Relaxed surfaces of P2GeZn (I-42d)

Miller indices refer to the conventional cell with roughly a = 5.4 Å, c = 10.7 Å. A slab's termination, or an adsorbate's site, needn't be the most stable one. Unless it was free, the lattice is the bulk crystal's, which may come from another functional.

A (110) slab (6 Ge, 12 P and 6 Zn atoms), relaxed in r2SCAN+rVV10:
24
Lattice="6.5843 0 0 -2.108 6.2377 0 0 0 23.566" pbc="T T F"
P 0.005 2.384 6.623
P 2.182 5.452 6.915
Zn 6.393 0.212 7.395
Ge 1.908 3.208 7.394
Zn -0.914 3.056 8.754
P 3.422 2.31 8.859
Ge 1.241 6.219 8.893
P -0.941 5.407 8.963
P 0.093 2.266 10.775
Zn 2.305 3.097 10.821
P 2.335 5.443 10.82
Ge -2.034 6.174 10.878
P 3.389 2.324 12.746
Ge -0.98 3.055 12.688
Zn 1.251 6.216 12.745
P -0.961 5.384 12.791
P 0.113 2.288 14.603
Ge 2.295 3.1 14.673
P 2.368 5.429 14.707
Zn -1.968 6.175 14.812
Ge 2.962 0.089 16.172
Zn 5.339 3.33 16.171
P 3.236 2.333 16.651
P -1.049 5.503 16.943

A (001) slab (12 Ge, 24 P and 12 Zn atoms), relaxed in r2SCAN+rVV10:
48
Lattice="5.4289 0 0 0 10.8578 0 0 0 29.9882" pbc="T T F"
P 4.579 0.715 6.889
P 0.819 10.072 6.907
Ge 2.706 10.829 8.225
Ge 3.381 6.019 8.424
Zn 5.141 2.273 8.492
Zn 0.279 8.491 8.501
P 3.979 4.042 9.506
P 1.429 6.758 9.588
P 1.472 1.358 9.669
P 3.942 9.452 9.679
Zn 5.399 0.002 10.942
Zn 5.413 5.415 10.891
Ge 2.696 2.765 11.001
Ge 2.649 8.131 11.04
P 4.05 1.391 12.308
P 1.311 4.087 12.314
P 4.052 6.775 12.304
P 1.294 9.489 12.34
Zn 2.683 0.007 13.642
Ge 5.401 2.718 13.653
Zn 2.686 5.437 13.661
Ge 5.381 8.135 13.666
P 1.309 1.358 14.989
P 4.058 4.072 14.994
P 1.309 6.785 14.999
P 4.036 9.501 14.994
Ge 5.381 0.009 16.322
Zn 2.686 2.707 16.327
Ge 5.401 5.426 16.335
Zn 2.683 8.136 16.346
P 1.294 9.512 17.649
P 4.052 1.368 17.684
P 1.311 4.056 17.674
P 4.05 6.753 17.68
Ge 2.649 0.012 18.948
Ge 2.696 5.379 18.987
Zn 5.399 8.142 19.046
Zn 5.413 2.728 19.097
P 1.472 6.785 20.319
P 3.942 9.549 20.309
P 1.429 1.386 20.4
P 3.979 4.102 20.482
Zn 5.141 5.87 21.496
Zn 0.279 10.51 21.487
Ge 3.381 2.124 21.564
Ge 2.706 8.173 21.763
P 4.579 7.429 23.1
P 0.819 8.929 23.081

A (102) slab (12 Ge, 24 P and 12 Zn atoms), relaxed in r2SCAN+rVV10:
48
Lattice="5.4289 0 0 0 15.2432 0 0 0 23.4947" pbc="T T F"
P 1.192 0.016 6.744
P 1.297 3.91 6.652
P 1.402 7.634 6.784
P 1.293 11.362 6.906
Zn 2.374 1.929 7.319
Ge 2.4 5.657 7.409
Zn 2.426 13.406 7.355
Ge 2.466 9.509 7.506
Ge 0.134 -0.001 8.76
P 4.166 1.887 8.847
Zn 0.146 3.779 8.778
Zn 0.069 7.591 8.826
P 4.143 5.683 8.912
Ge 0.055 11.476 8.887
P 4.163 13.362 8.887
P 4.194 9.524 8.956
Ge 2.817 1.855 10.769
P 1.467 3.769 10.757
Ge 2.814 5.668 10.845
P 1.449 7.556 10.76
P 1.408 11.415 10.795
Zn 2.799 13.33 10.815
P 1.412 15.237 10.752
Zn 2.767 9.502 10.873
Zn 0.052 3.751 12.622
Ge 0.1 7.585 12.65
P 4.123 1.838 12.7
P 4.164 5.698 12.734
P 4.182 9.484 12.737
Ge 0.103 11.399 12.726
P 4.127 13.26 12.743
Zn 0.084 15.167 12.68
P 1.479 3.73 14.539
Ge 2.769 1.778 14.608
P 1.429 7.571 14.582
P 1.451 11.367 14.648
P 1.448 15.134 14.608
Zn 2.783 5.663 14.668
Zn 2.861 9.474 14.716
Ge 2.849 13.254 14.735
Ge 5.181 3.745 15.988
Ge 5.115 7.597 16.086
Zn 5.14 15.091 16.139
Zn 5.089 11.324 16.176
P 4.008 1.891 16.589
P 4.116 5.619 16.71
P 4.011 9.343 16.843
P 3.906 13.237 16.751

A (211) slab (10 Ge, 20 P and 10 Zn atoms), relaxed in r2SCAN+rVV10 with the first 14 atoms held:
40
Lattice="6.5843 0 0 -0.1302 10.1134 0 0 0 25.4646" pbc="T T F"
P 4.24 9.394 10.809
Ge 5.4 5.042 11.113
P 3.203 5.758 11.392
Ge 4.346 1.428 11.705
P 2.149 2.133 12.01
Zn 3.162 7.928 12.297
P 0.948 8.655 12.611
Zn 2.108 4.314 12.889
P 6.478 5.051 13.176
Ge 1.054 0.7 13.481
P 5.441 1.416 13.759
Ge 6.454 7.199 14.073
P 4.257 7.904 14.378
Zn 5.4 3.585 14.665
Ge 0.145 0.823 7.017
P 4.396 0.691 7.156
P 2.956 7.318 7.686
P 1.962 3.7 8.138
Zn 5.036 6.757 8.219
Zn 3.969 2.651 8.391
Ge 3.166 9.463 8.703
P 0.941 10.097 9.004
Ge 2.205 5.678 9.241
Zn 1.146 2.242 9.823
P 0.041 6.486 9.76
P 5.454 2.886 10.233
Zn 6.454 8.729 10.522
P 3.208 4.339 14.853
Zn 4.298 10.062 15.331
P 2.199 0.721 15.577
Ge 3.173 6.381 15.908
P 0.936 7.261 16.189
Ge 2.249 2.918 16.351
P 0.096 3.612 16.71
Zn 0.519 9.56 16.721
Zn 6.097 5.766 17.24
Ge 5.248 2.156 17.628
P 5.069 10.055 17.667
P 3.943 5.714 18.082
P 3.471 3.517 18.314

A (100) slab (8 Ge, 16 P and 8 Zn atoms), relaxed in r2SCAN+rVV10:
32
Lattice="5.4289 0 0 0 10.6988 0 0 0 24.7978" pbc="T T F"
P 3.666 8.597 6.943
P 2.075 7.007 7.023
Ge 0.069 7.863 8.346
Ge 3.16 5.254 8.369
Zn 3.015 10.22 8.486
Zn 4.897 3.412 8.659
P 4.012 1.382 9.567
P 1.454 4.163 9.618
P 1.229 9.404 9.671
P 4.208 6.671 9.863
Ge 5.375 0.079 11.01
Ge 2.629 2.696 10.99
Zn 2.73 8.079 10.991
Zn 0.117 5.342 11.161
P 1.278 1.399 12.344
P 4.047 4.022 12.392
P 4.097 9.372 12.406
P 1.436 6.748 12.453
Zn 2.598 10.692 13.637
Zn 5.414 2.729 13.807
Ge 2.769 5.428 13.788
Ge 0.085 8.045 13.808
P 3.935 1.322 14.935
P 1.486 4.055 15.127
P 4.131 6.732 15.231
P 1.261 9.512 15.18
Zn 3.246 8.762 16.138
Zn 5.129 4.87 16.312
Ge 4.984 10.603 16.429
Ge 2.646 2.514 16.452
P 0.64 1.658 17.775
P 4.477 3.248 17.855

A (101) slab (12 Ge, 24 P and 12 Zn atoms), relaxed in r2SCAN+rVV10 with the first 24 atoms held:
48
Lattice="6.5843 0 0 -2.108 9.8922 0 0 0 29.069" pbc="T T F"
Zn 4.346 3.992 11.206
Zn 0 8.938 11.206
P 1.03 1.046 11.811
P 3.268 5.992 11.811
Zn 5.4 0.536 12.416
Zn 1.054 5.482 12.416
P 4.305 2.521 13.04
P -0.041 7.467 13.04
Ge 2.108 2.026 13.627
Ge 4.346 6.972 13.627
P 1.013 3.988 14.232
P 3.251 8.934 14.232
Ge 5.4 3.515 14.837
Ge 1.054 8.461 14.837
P 2.084 0.547 15.424
P 4.322 5.493 15.424
Zn 6.454 0.059 16.047
Zn 2.108 5.005 16.047
P 5.376 2.059 16.653
P 1.03 7.005 16.653
Zn 3.162 1.549 17.258
Zn -1.184 6.495 17.258
P 2.067 3.534 17.881
P 4.305 8.48 17.881
P 1.496 9.188 7.255
P 2.028 7.139 7.999
Zn -0.669 9.666 7.968
P 0.026 1.595 8.073
Ge 4.473 0.902 8.839
P 3.367 2.97 9.209
Ge 0.238 6.235 9.195
P -1.222 7.926 9.403
Ge 1.219 2.442 9.894
Ge 3.199 7.514 10.068
P 0.038 4.42 10.537
P 2.208 9.459 10.708
Ge -0.087 3.03 18.484
Ge 2.125 7.933 18.486
P 3.047 0.015 19.094
P 5.297 4.954 19.051
Ge 3.222 4.094 19.828
Ge -1.294 9.518 19.76
Zn 4.234 1.608 20.272
P 2.073 6.237 20.25
P -0.047 1.731 20.422
Zn -0.254 6.38 20.559
Zn 3.637 7.362 21.367
P -0.984 8.275 21.729

A (213) slab (24 Ge, 48 P and 24 Zn atoms), relaxed in r2SCAN+rVV10 with the first 36 atoms held:
96
Lattice="12.1394 0 0 -2.4279 12.9428 0 0 0 26.2401" pbc="T T F"
P 3.053 6.224 10.984
P 1.839 12.695 10.984
Zn 1.214 4.782 11.242
Zn 0 11.253 11.242
P 5.472 3.345 11.508
P 4.258 9.817 11.508
Zn 3.642 1.888 11.744
Zn 2.428 8.359 11.744
P 7.872 0.446 12.002
P 6.658 6.917 12.002
Ge 4.856 5.465 12.246
Ge 3.642 11.937 12.246
P 9.095 4.008 12.482
P 7.881 10.479 12.482
Ge 7.284 2.571 12.748
Ge 6.07 9.043 12.748
P 11.551 1.119 12.991
P 10.337 7.59 12.991
Zn 8.498 6.148 13.249
Zn 7.284 12.62 13.249
P 0.616 4.712 13.515
P -0.598 11.183 13.515
Zn 10.925 3.254 13.751
Zn 9.712 9.726 13.751
P 3.017 1.812 14.009
P 1.803 8.284 14.009
Ge 1.214 0.36 14.253
Ge 0 6.832 14.253
P 4.24 5.374 14.488
P 3.026 11.846 14.488
Ge 2.428 3.937 14.754
Ge 1.214 10.409 14.754
P 6.695 2.485 14.998
P 5.481 8.957 14.998
Zn 4.856 1.043 15.256
Zn 3.642 7.515 15.256
P 1.269 3.543 6.655
P 3.74 0.711 7.4
P 2.574 7.121 7.518
Zn -0.374 2.701 7.842
P 3.371 10.632 7.942
P 4.694 4.119 7.966
Zn 0.949 5.457 8.002
Ge 2.831 2.778 8.218
P 7.08 10.897 8.443
Zn -0.389 12.566 8.394
P 8.337 4.507 8.494
Ge 2.013 9.016 8.66
Ge 4.153 6.129 8.985
Zn 8.097 6.703 9.049
Ge 2.86 12.706 8.963
Zn 9.133 0.076 9.069
P 9.546 8.497 9.234
Zn 6.465 3.432 9.371
Zn 5.248 9.822 9.372
P 10.524 1.925 9.546
P 7.168 1.034 9.694
P 6.031 7.451 9.733
P -0.516 5.521 9.908
P -1.838 11.985 10.024
Ge 8.508 10.374 10.13
Ge 9.747 4.079 10.181
P 1.945 2.669 10.448
P 0.652 9.134 10.493
Ge -1.115 7.61 10.711
Ge 0.18 1.205 10.793
P 7.789 6.095 15.377
P 6.696 12.577 15.475
Zn 6.016 4.581 15.75
Zn 4.866 11.129 15.789
P 8.999 9.776 16.02
P 10.201 3.266 16.058
Ge 7.339 8.189 16.212
Ge 8.49 1.709 16.254
P 0.507 0.192 16.487
P -0.651 6.735 16.523
Ge 9.533 5.416 16.725
Zn 0.047 2.424 16.804
Zn -1.17 8.967 16.809
P 1.869 3.804 17.027
P 0.737 10.25 17.031
Ge 8.285 11.813 17.137
Zn 1.436 6.033 17.345
Zn 0.14 12.449 17.288
P 4.226 1.05 17.613
P 3.104 7.612 17.637
P 5.228 4.359 18.019
P 4.385 11.009 18.144
Ge 6.237 0.213 18.249
Ge 5.032 6.568 18.199
P 8.05 1.613 18.543
P 7.112 7.542 18.522
Zn 7.371 3.843 18.628
Ge 3.39 3.033 18.713
Ge 2.427 9.732 18.689
P 8.573 5.859 18.837
